Relaxed structures from a DFT study of interstitial H near the interface of Si3N4 on Si(001)

They can include metastable forms and reference structures, such as a clean host or a free molecule. Learned potentials proposed many of the starting structures, and made any amorphous part.

A periodic cell (H19N72Si163, charge +1), relaxed in r2SCAN:
254
Lattice="11.5491 0 0 0 11.5491 0 0.5542 0.4135 28.1478" pbc="T T T"
N 6.869 3.54 0.023
Si 6.568 8.959 0.034
N 11.411 5.037 0.096
N 6.567 10.647 0.12
H 0.103 6.008 0.253
N 4.044 3.943 0.465
N 4.165 0.234 0.573
Si 9.723 0.469 0.789
Si 9.928 4.569 0.973
Si 9.723 8.48 0.966
Si 2.486 3.465 1.14
Si 5.648 3.806 1.206
Si 2.557 11.527 1.232
Si 2.82 7.732 1.318
Si 5.656 11.423 1.405
Si 5.215 7.844 1.537
Si 9.975 2.38 2.207
Si 2.13 5.67 2.333
Si 9.774 6.402 2.369
Si 5.891 5.818 2.496
Si 9.636 10.219 2.478
Si 6.006 1.924 2.564
Si 2.17 9.644 2.568
Si 2.273 1.812 2.701
Si 5.724 9.687 2.922
Si 8.047 2.172 3.715
Si 0.189 6.063 3.689
Si 0.204 2.156 3.779
Si 7.878 6.06 3.761
Si 0.105 9.893 3.756
Si 3.973 5.779 3.874
Si 7.831 9.859 3.945
Si 4.161 1.935 4.037
Si 3.847 9.744 4.21
Si 0.186 4.117 5.097
Si 7.936 4.089 5.106
Si 0.174 7.934 5.126
Si 0.167 0.232 5.184
Si 7.897 0.281 5.216
Si 7.854 7.896 5.23
Si 4.065 3.929 5.279
Si 3.961 7.708 5.303
Si 4.015 0.132 5.481
Si 2.08 4.019 6.528
Si 6.029 4.038 6.55
Si 9.833 4.068 6.507
Si 9.815 7.868 6.534
Si 9.811 0.195 6.592
Si 5.936 7.847 6.591
Si 2.03 7.854 6.591
Si 2.02 0.223 6.668
Si 6.019 0.199 6.676
Si 9.81 2.164 7.912
Si 2.103 5.921 7.905
Si 5.981 5.94 7.948
Si 9.817 5.966 7.922
Si 2.093 9.783 7.941
Si 9.794 9.774 7.932
Si 2.042 2.165 7.98
Si 5.978 2.159 7.972
Si 5.975 9.767 7.961
Si 4.01 2.166 9.287
Si 7.907 2.163 9.31
Si 11.685 2.173 9.342
Si 0.208 5.887 9.264
Si 7.897 5.944 9.31
Si 4.024 5.957 9.276
Si 4.026 9.793 9.297
Si 7.882 9.763 9.335
Si 11.724 9.818 9.299
Si 0.482 7.836 10.527
Si 4.018 0.2 10.589
Si 7.88 0.201 10.6
Si 11.722 0.205 10.633
Si 3.999 4.077 10.678
Si 7.871 4.071 10.718
Si 7.793 7.83 10.715
Si 4.024 7.857 10.677
Si 11.72 4.078 10.752
H 10.726 7.497 11.386
Si 5.943 0.236 11.924
Si 2.111 0.222 11.957
Si 5.906 4.092 12.047
Si 9.791 11.699 11.952
Si 2.116 4.085 12.098
Si 9.787 4.088 12.088
Si 5.883 7.837 12.121
Si 2.176 7.844 12.157
Si 9.481 7.795 12.333
Si 5.875 2.135 13.318
Si 9.807 2.075 13.271
Si 2.073 9.882 13.337
Si 5.965 9.886 13.281
Si 2.147 2.113 13.361
Si 9.796 9.827 13.392
Si 2.127 5.925 13.611
Si 5.857 5.911 13.572
Si 9.751 5.868 13.676
Si 7.849 2.025 14.527
Si 11.727 2.033 14.597
Si 4.042 10.034 14.587
Si 7.84 9.748 14.697
Si 11.717 9.783 14.732
Si 4.024 2.205 14.8
Si 7.757 5.83 14.974
Si 11.754 5.938 15.009
Si 4.009 5.933 15.135
Si 7.844 11.734 15.935
Si 4.116 8.23 15.984
Si 11.639 11.739 16.029
Si 4.009 0.293 16.136
Si 7.853 3.724 16.098
Si 11.717 3.796 16.104
Si 7.764 7.872 16.165
Si 11.836 7.987 16.265
Si 3.991 3.811 16.588
H 9.604 9.796 17.123
Si 9.68 0.686 17.295
Si 9.796 3.16 17.291
Si 9.736 8.311 17.32
Si 2.359 8.692 17.411
Si 6.022 11.708 17.402
Si 1.989 11.798 17.41
Si 5.902 8.539 17.48
Si 6.165 3.216 17.661
Si 1.808 3.318 17.742
N 6.069 10.141 18.191
N 2.107 10.258 18.265
N 6.277 1.553 18.464
N 1.625 1.65 18.485
N 2.769 7.441 18.553
N 5.654 7.38 18.744
H 6.383 6.675 18.814
N 9.81 4.007 18.872
N 6.653 4.342 18.946
N 1.341 4.538 18.941
H 11.584 7.188 18.907
H 6.792 10.105 18.921
N 4.021 5.105 19.436
Si 4.178 6.838 19.416
N 11.129 9.9 19.443
Si 9.925 11.165 19.416
Si 1.354 7.34 19.551
Si 9.82 8.725 19.625
Si 8.231 4.075 19.674
Si 11.336 4.259 19.762
Si 1.242 10.159 19.803
Si 0.784 1.377 20.06
N 8.745 10.087 20.129
N 10.67 0.882 20.23
Si 6.424 1.691 20.227
Si 5.374 4.309 20.195
Si 2.476 4.9 20.271
H 10.049 1.661 20.427
N 7.835 2.625 20.613
N 1.634 8.741 20.555
N 5.114 2.712 20.703
N 0.513 2.937 20.659
N 1.751 6.34 20.824
N 1.593 11.545 20.813
H 4.012 10.269 20.87
N 9.297 7.767 20.987
N 8.399 5.055 21.086
H 6.123 8.654 21.059
N 4.162 7.182 21.186
N 10.958 5.077 21.269
N 5.999 0.566 21.508
Si 2.586 7.736 21.537
H 6.527 5.803 21.606
Si 8.349 9.221 21.608
N 5.789 5.113 21.667
Si 9.602 6.158 21.684
N 6.624 9.222 21.742
N 3.101 4.382 21.816
N 3.994 10.402 21.883
Si 11.257 3.498 22.048
Si 8.308 3.595 21.995
Si 4.892 1.802 22.159
Si 4.293 5.714 22.218
Si 2.661 11.48 22.235
Si 5.706 10.577 22.296
N 3.178 1.583 22.363
N 9.793 2.783 22.379
H 11.604 8.783 22.502
Si 2.514 3.114 22.839
H 11.035 11.575 22.799
N 11.316 7.979 23.049
N 2.42 8.086 23.121
N 0.829 3.048 23.218
N 8.973 9.545 23.233
N 9.297 6.423 23.417
N 8 3.814 23.706
N 5.45 2.042 23.815
Si 9.827 8.089 23.832
N 2.107 10.845 23.809
N 10.901 11.53 23.809
N 8.231 0.949 23.853
Si 9.113 2.419 23.903
N 4.225 5.956 23.92
Si 1.111 7.436 23.936
N 6.059 10.83 24.003
N 1.364 5.793 24.09
H 4.445 7.928 24.246
Si 9.238 11.088 24.176
Si 2.678 9.254 24.323
Si 6.597 0.889 24.441
N 3.09 3.536 24.377
H 0.601 5.279 24.521
Si 8.397 5.333 24.477
Si 2.831 5.21 24.747
N 4.311 8.83 24.695
Si 11.992 2.749 24.841
Si 0.807 11.546 24.774
N 7.05 6.309 24.885
Si 5.503 5.647 25.02
N 10.284 2.517 25.072
Si 4.476 2.804 25.069
N 1.414 8.438 25.331
Si 5.567 9.777 25.288
N 1.302 1.492 25.533
N 10.107 8.402 25.556
N 5.247 4.146 25.793
N 11.954 4.09 25.902
N 8.821 10.845 25.854
N 9.122 4.895 26.009
N 11.896 10.72 26.146
N 6.586 1.016 26.186
Si 10.312 3.731 26.248
N 3.934 1.738 26.314
N 6.993 8.848 26.283
Si 11.672 9.041 26.263
Si 6.777 7.083 26.443
Si 8.83 9.233 26.352
N 2.82 5.346 26.488
N 4.76 10.586 26.525
N 5.201 6.527 26.572
Si 2.315 1.724 26.937
Si 8.012 0.398 27.026
Si 5.046 0.642 26.997
H 4.041 10.048 26.991
Si 4.449 5.071 27.07
Si 1.423 4.583 27.158
H 10.264 3.27 27.633
Si 8.59 5.094 27.676
N 7.797 6.593 27.692
Si 12.008 11.083 27.822
N 9.042 1.339 27.897
N 2.063 3.188 27.938
H 2.989 8.331 28.037
N 11.614 9.255 28.032
N 2.046 11.89 27.993
H 7.761 2.985 28.111
H 8.395 7.322 28.071
N 8.851 9.01 28.063

A periodic cell (H19N72Si163, charge +1), relaxed in r2SCAN:
254
Lattice="11.5491 0 0 0 11.5491 0 0.5542 0.4135 28.1478" pbc="T T T"
N 6.859 3.537 0.025
Si 6.559 8.957 0.032
N 11.403 5.034 0.093
N 6.56 10.645 0.123
H 0.095 6.005 0.25
N 4.033 3.943 0.463
N 4.156 0.23 0.572
Si 9.714 0.468 0.787
Si 9.919 4.567 0.969
Si 9.713 8.478 0.965
Si 2.476 3.465 1.137
Si 5.636 3.807 1.204
Si 2.548 11.525 1.232
Si 2.808 7.731 1.317
Si 5.645 11.421 1.406
Si 5.203 7.844 1.534
Si 9.963 2.381 2.206
Si 2.119 5.669 2.332
Si 9.763 6.401 2.367
Si 5.878 5.819 2.494
Si 9.623 10.218 2.476
Si 5.987 1.928 2.564
Si 2.159 9.643 2.568
Si 2.264 1.812 2.699
Si 5.709 9.685 2.923
Si 8.028 2.182 3.708
Si 0.177 6.064 3.687
Si 0.196 2.163 3.776
Si 7.864 6.063 3.757
Si 0.092 9.895 3.753
Si 3.961 5.781 3.873
Si 7.817 9.861 3.944
Si 4.144 1.945 4.044
Si 3.832 9.743 4.213
Si 0.175 4.122 5.101
Si 7.918 4.095 5.103
Si 0.159 7.936 5.122
Si 0.154 0.237 5.176
Si 7.868 0.292 5.203
Si 7.838 7.897 5.229
Si 4.044 3.94 5.29
Si 3.948 7.706 5.306
Si 4.007 0.136 5.479
Si 2.059 4.045 6.548
Si 9.816 4.079 6.502
Si 9.802 7.865 6.53
Si 9.786 0.225 6.565
Si 6.014 4.039 6.552
Si 2.011 7.845 6.589
Si 5.923 7.843 6.596
Si 2.009 0.238 6.662
Si 6.004 0.195 6.686
Si 9.792 2.179 7.91
Si 9.783 5.966 7.927
Si 2.125 9.779 7.92
Si 9.732 9.799 7.888
Si 2.038 2.177 7.981
Si 5.968 2.158 7.976
Si 2.067 5.943 7.95
Si 5.96 5.936 7.953
Si 5.965 9.758 7.972
Si 11.709 10.073 9.112
Si 4.002 2.166 9.293
Si 7.896 2.162 9.316
Si 11.677 2.222 9.329
Si 7.871 5.947 9.315
Si 11.703 5.911 9.294
Si 4.008 5.954 9.289
Si 4.024 9.782 9.323
Si 7.869 9.749 9.355
H 11.641 8.976 10.293
Si 4.014 0.198 10.595
Si 7.876 0.197 10.603
Si 11.708 0.286 10.64
Si 3.992 4.072 10.688
Si 7.867 4.069 10.723
Si 4.013 7.839 10.7
Si 7.858 7.813 10.74
Si 11.707 4.087 10.769
Si 11.722 7.522 10.97
Si 5.94 0.226 11.93
Si 2.106 0.202 11.958
Si 9.781 11.665 11.963
Si 2.112 4.074 12.112
Si 5.904 4.085 12.054
Si 9.778 4.065 12.106
Si 5.91 7.828 12.113
Si 9.728 7.739 12.186
Si 2.171 7.795 12.195
Si 9.799 2.047 13.275
Si 5.872 2.126 13.322
Si 2.055 9.856 13.342
Si 5.967 9.872 13.281
Si 2.139 2.094 13.365
Si 9.797 9.756 13.365
Si 5.871 5.908 13.575
Si 2.152 5.893 13.656
Si 9.774 5.874 13.651
Si 7.844 2.013 14.534
Si 11.72 2.015 14.601
Si 4.038 10.02 14.579
Si 7.853 9.735 14.681
Si 11.698 9.772 14.733
Si 4.02 2.191 14.803
Si 7.783 5.83 14.957
Si 11.755 5.914 15.016
Si 4.034 5.913 15.155
Si 7.844 11.714 15.93
Si 4.115 8.221 15.985
Si 11.633 11.723 16.033
Si 4.007 0.276 16.136
Si 7.858 3.725 16.091
Si 11.715 3.778 16.11
Si 7.765 7.865 16.156
Si 11.833 7.973 16.263
Si 3.996 3.796 16.595
H 9.605 9.786 17.126
Si 9.674 0.673 17.296
Si 9.793 3.146 17.292
Si 9.732 8.3 17.319
Si 2.355 8.68 17.409
Si 6.025 11.694 17.399
Si 1.986 11.785 17.41
Si 5.904 8.529 17.477
Si 6.171 3.205 17.657
Si 1.808 3.304 17.744
N 6.071 10.129 18.192
N 2.103 10.245 18.266
N 6.282 1.542 18.461
N 1.625 1.637 18.487
N 2.766 7.431 18.553
N 5.653 7.368 18.741
H 6.378 6.658 18.804
N 9.807 3.995 18.873
N 6.652 4.331 18.944
N 1.339 4.525 18.941
H 11.582 7.177 18.907
H 6.797 10.093 18.919
N 4.019 5.096 19.434
Si 4.177 6.829 19.413
N 11.125 9.89 19.445
Si 9.921 11.154 19.415
Si 1.351 7.329 19.55
Si 9.815 8.714 19.624
Si 8.229 4.066 19.674
Si 11.333 4.248 19.761
Si 1.238 10.148 19.802
Si 0.78 1.366 20.06
N 8.741 10.077 20.129
N 10.666 0.872 20.23
Si 6.422 1.681 20.224
Si 5.372 4.299 20.191
Si 2.474 4.89 20.269
H 10.045 1.653 20.419
N 7.83 2.617 20.614
N 1.63 8.73 20.555
N 5.109 2.701 20.698
N 0.508 2.926 20.659
N 1.748 6.329 20.824
N 1.588 11.534 20.814
H 4.005 10.255 20.871
N 9.293 7.759 20.988
N 8.396 5.047 21.086
H 6.119 8.646 21.059
N 4.159 7.173 21.185
N 10.954 5.068 21.268
N 5.996 0.558 21.507
Si 2.582 7.725 21.536
H 6.524 5.791 21.603
Si 8.345 9.213 21.607
N 5.785 5.102 21.665
Si 9.598 6.149 21.684
N 6.619 9.213 21.743
N 3.098 4.372 21.814
N 3.989 10.394 21.884
Si 11.252 3.488 22.047
Si 8.302 3.587 21.995
Si 4.887 1.794 22.156
Si 4.29 5.703 22.215
Si 2.656 11.472 22.234
Si 5.701 10.569 22.294
N 3.173 1.574 22.362
N 9.787 2.776 22.381
H 11.597 8.774 22.497
Si 2.508 3.106 22.837
H 11.029 11.569 22.799
N 11.31 7.974 23.049
N 2.415 8.079 23.12
N 0.824 3.04 23.217
N 8.966 9.538 23.234
N 9.293 6.416 23.418
N 7.993 3.808 23.707
N 5.443 2.035 23.813
Si 9.821 8.083 23.831
N 2.101 10.838 23.81
N 10.895 11.523 23.809
N 8.224 0.943 23.854
Si 9.107 2.413 23.903
N 4.22 5.948 23.917
Si 1.106 7.43 23.934
N 6.053 10.824 24.003
N 1.358 5.787 24.085
H 4.439 7.923 24.245
Si 9.231 11.081 24.176
Si 2.671 9.247 24.322
Si 6.59 0.883 24.44
N 3.083 3.529 24.376
H 0.595 5.271 24.513
Si 8.391 5.327 24.476
Si 2.825 5.204 24.742
N 4.304 8.823 24.697
Si 11.985 2.744 24.839
Si 0.802 11.54 24.772
N 7.044 6.303 24.885
Si 5.497 5.641 25.017
N 10.277 2.51 25.074
Si 4.469 2.798 25.066
N 1.408 8.431 25.331
Si 5.559 9.772 25.287
N 1.294 1.486 25.533
N 10.1 8.396 25.556
N 5.241 4.141 25.791
N 11.946 4.087 25.899
N 8.815 10.841 25.855
N 9.114 4.888 26.01
N 11.89 10.714 26.146
N 6.578 1.01 26.185
Si 10.306 3.726 26.247
N 3.926 1.734 26.313
N 6.985 8.844 26.283
Si 11.666 9.036 26.262
Si 6.769 7.078 26.441
Si 8.823 9.228 26.352
N 2.812 5.342 26.484
N 4.754 10.58 26.526
N 5.193 6.523 26.569
Si 2.307 1.72 26.935
Si 5.038 0.637 26.996
H 4.032 10.043 26.988
Si 8.004 11.943 27.026
Si 4.44 5.067 27.066
Si 1.415 4.58 27.154
H 10.264 3.268 27.635
Si 8.581 5.089 27.675
N 7.788 6.588 27.692
Si 12 11.079 27.821
N 9.033 1.339 27.896
N 2.054 3.185 27.936
H 2.975 8.333 28.037
N 11.605 9.252 28.032
N 2.037 11.888 27.994
H 7.75 2.982 28.114
H 8.386 7.317 28.07
N 8.842 9.006 28.063

A periodic cell (H19N72Si163, net moment 1 μB), relaxed in r2SCAN:
254
Lattice="11.5491 0 0 0 11.5491 0 0.5542 0.4135 28.1478" pbc="T T T"
N 6.871 3.539 0.012
Si 6.573 8.954 0.038
N 11.41 5.035 0.09
N 6.57 10.642 0.116
H 0.12 5.997 0.272
N 4.049 3.94 0.463
N 4.171 0.228 0.571
Si 9.726 0.464 0.792
Si 9.93 4.566 0.975
Si 9.727 8.474 0.969
Si 2.492 3.463 1.143
Si 5.656 3.804 1.203
Si 2.562 11.523 1.234
Si 2.828 7.73 1.321
Si 5.663 11.419 1.405
Si 5.224 7.838 1.54
Si 9.982 2.377 2.208
Si 2.14 5.668 2.338
Si 9.781 6.397 2.373
Si 5.901 5.813 2.499
Si 9.643 10.213 2.479
Si 6.021 1.921 2.555
Si 2.179 9.642 2.572
Si 2.284 1.809 2.701
Si 5.734 9.683 2.922
Si 8.055 2.168 3.717
Si 0.198 6.061 3.694
Si 0.214 2.155 3.777
Si 7.886 6.057 3.767
Si 0.113 9.89 3.76
Si 3.984 5.776 3.878
Si 7.839 9.854 3.95
Si 4.181 1.934 4.026
Si 3.859 9.74 4.213
Si 0.199 4.113 5.1
Si 7.947 4.084 5.11
Si 0.184 7.932 5.133
Si 0.179 0.234 5.182
Si 7.91 0.278 5.219
Si 7.865 7.893 5.238
Si 4.079 3.92 5.274
Si 3.968 7.705 5.309
Si 4.036 0.138 5.47
Si 2.099 4.018 6.525
Si 9.845 4.065 6.511
Si 9.825 7.867 6.545
Si 2.044 0.232 6.65
Si 9.824 0.189 6.594
Si 6.038 4.036 6.554
Si 5.945 7.843 6.599
Si 2.039 7.854 6.6
Si 6.031 0.194 6.68
Si 9.821 2.159 7.915
Si 2.102 5.913 7.909
Si 9.827 5.959 7.929
Si 2.109 9.802 7.925
Si 9.815 9.775 7.942
Si 2.051 2.163 7.976
Si 5.986 2.154 7.977
Si 5.986 5.934 7.957
Si 5.988 9.763 7.971
Si 4.016 2.163 9.29
Si 7.917 2.157 9.315
Si 11.695 2.167 9.346
Si 0.218 5.892 9.266
Si 7.906 5.947 9.313
Si 4.024 5.96 9.28
Si 7.899 9.748 9.341
Si 0.215 9.81 9.282
Si 4.03 9.787 9.297
Si 0.536 7.836 10.478
Si 4.022 0.193 10.59
Si 7.89 0.191 10.603
Si 11.724 0.191 10.626
Si 4.002 4.076 10.677
Si 7.878 4.07 10.719
Si 11.718 4.078 10.747
Si 7.808 7.821 10.73
Si 4.026 7.856 10.688
H 10.755 7.679 11.418
Si 5.948 0.227 11.925
Si 2.11 0.214 11.955
Si 5.909 4.088 12.047
Si 9.797 11.677 11.96
Si 2.112 4.086 12.096
Si 9.79 4.082 12.095
Si 2.178 7.841 12.133
Si 5.898 7.83 12.105
Si 9.451 7.779 12.368
Si 5.877 2.129 13.316
Si 9.802 2.063 13.267
Si 2.065 9.867 13.33
Si 5.967 9.874 13.28
Si 2.142 2.109 13.355
Si 9.765 9.809 13.409
Si 2.12 5.933 13.603
Si 5.863 5.912 13.567
Si 9.736 5.867 13.678
Si 7.846 2.02 14.533
Si 11.722 2.027 14.595
Si 4.036 10.027 14.576
Si 7.831 9.758 14.711
Si 11.705 9.778 14.722
Si 4.021 2.198 14.795
Si 7.757 5.82 14.975
Si 11.747 5.932 14.998
Si 4.005 5.93 15.12
Si 4.112 8.226 15.978
Si 7.822 11.736 15.95
Si 11.63 11.73 16.025
Si 4 0.285 16.131
Si 7.841 3.72 16.104
Si 11.708 3.793 16.102
Si 7.757 7.869 16.161
Si 11.83 7.982 16.256
Si 3.986 3.808 16.578
H 9.6 9.793 17.133
Si 9.671 0.681 17.293
Si 9.789 3.152 17.29
Si 9.729 8.305 17.315
Si 2.352 8.685 17.403
Si 6.006 11.707 17.408
Si 1.981 11.792 17.404
Si 5.897 8.535 17.476
Si 6.157 3.207 17.661
Si 1.803 3.314 17.735
N 6.054 10.136 18.197
N 2.103 10.252 18.264
N 6.257 1.549 18.477
N 1.622 1.645 18.485
N 2.766 7.439 18.555
N 5.652 7.376 18.747
H 6.372 6.658 18.794
N 9.806 4 18.876
N 1.338 4.533 18.942
H 11.579 7.186 18.911
H 6.787 10.101 18.916
N 6.648 4.336 18.951
N 4.019 5.103 19.442
Si 4.176 6.836 19.413
N 11.127 9.896 19.447
Si 9.923 11.161 19.411
Si 1.351 7.337 19.549
Si 9.818 8.719 19.618
Si 8.227 4.069 19.673
Si 11.333 4.253 19.76
Si 1.241 10.155 19.798
Si 0.782 1.372 20.055
N 8.744 10.082 20.129
N 10.669 0.875 20.235
Si 6.417 1.689 20.229
Si 5.373 4.308 20.197
Si 2.472 4.897 20.269
H 10.049 1.657 20.416
N 7.831 2.62 20.616
N 1.63 8.739 20.557
N 5.112 2.713 20.715
N 0.51 2.931 20.659
N 1.747 6.338 20.825
N 1.592 11.541 20.813
H 4.01 10.259 20.871
N 9.298 7.763 20.988
H 6.129 8.661 21.048
N 8.397 5.051 21.087
N 4.159 7.18 21.187
N 10.956 5.072 21.27
N 5.997 0.564 21.513
Si 2.582 7.732 21.535
H 6.52 5.808 21.605
Si 8.351 9.218 21.605
N 5.787 5.113 21.671
Si 9.6 6.153 21.681
N 6.625 9.218 21.743
N 3.095 4.381 21.818
N 3.993 10.398 21.884
Si 11.256 3.493 22.046
Si 8.306 3.591 21.994
Si 4.891 1.799 22.164
Si 4.289 5.712 22.216
Si 2.659 11.476 22.232
Si 5.705 10.574 22.295
N 3.176 1.578 22.368
N 9.792 2.78 22.38
H 11.604 8.769 22.488
Si 2.512 3.111 22.839
H 11.036 11.574 22.798
N 11.317 7.976 23.05
N 2.42 8.082 23.121
N 0.828 3.045 23.218
N 8.973 9.541 23.232
N 9.297 6.42 23.416
N 7.999 3.81 23.707
N 5.45 2.037 23.819
Si 9.827 8.086 23.83
N 2.107 10.84 23.809
N 10.902 11.526 23.808
N 8.231 0.946 23.853
Si 9.114 2.416 23.902
N 4.224 5.953 23.92
Si 1.112 7.433 23.937
N 6.06 10.826 24.003
N 1.363 5.79 24.093
H 4.446 7.924 24.244
Si 9.239 11.083 24.175
Si 2.679 9.25 24.322
Si 6.598 0.885 24.442
N 3.089 3.532 24.378
H 0.601 5.276 24.524
Si 8.399 5.329 24.476
Si 2.832 5.207 24.748
N 4.313 8.826 24.694
Si 11.993 2.745 24.841
Si 0.809 11.542 24.774
N 7.05 6.303 24.883
Si 5.503 5.644 25.018
N 10.286 2.513 25.072
Si 4.475 2.8 25.07
N 1.416 8.434 25.332
Si 5.569 9.772 25.288
N 1.304 1.487 25.532
N 10.108 8.398 25.554
N 5.247 4.143 25.791
N 11.956 4.084 25.903
N 8.822 10.84 25.852
N 9.128 4.893 26.005
N 11.897 10.716 26.146
N 6.589 1.013 26.186
Si 10.314 3.727 26.248
N 3.936 1.734 26.314
N 6.995 8.843 26.279
Si 11.674 9.038 26.264
Si 6.779 7.08 26.441
Si 8.832 9.228 26.352
N 2.822 5.343 26.488
N 4.76 10.582 26.522
N 5.202 6.524 26.57
Si 2.317 1.719 26.938
Si 5.05 0.637 26.998
H 4.05 10.042 26.998
Si 8.016 11.942 27.026
Si 4.451 5.068 27.07
Si 1.425 4.578 27.16
H 10.264 3.264 27.631
Si 8.597 5.092 27.674
N 7.803 6.59 27.685
Si 12.011 11.079 27.824
N 9.049 1.333 27.893
N 2.068 3.184 27.936
H 3.002 8.33 28.039
N 11.617 9.25 28.03
N 2.051 11.885 27.993
H 7.763 2.984 28.102
H 8.396 7.32 28.07
N 8.855 9.006 28.062
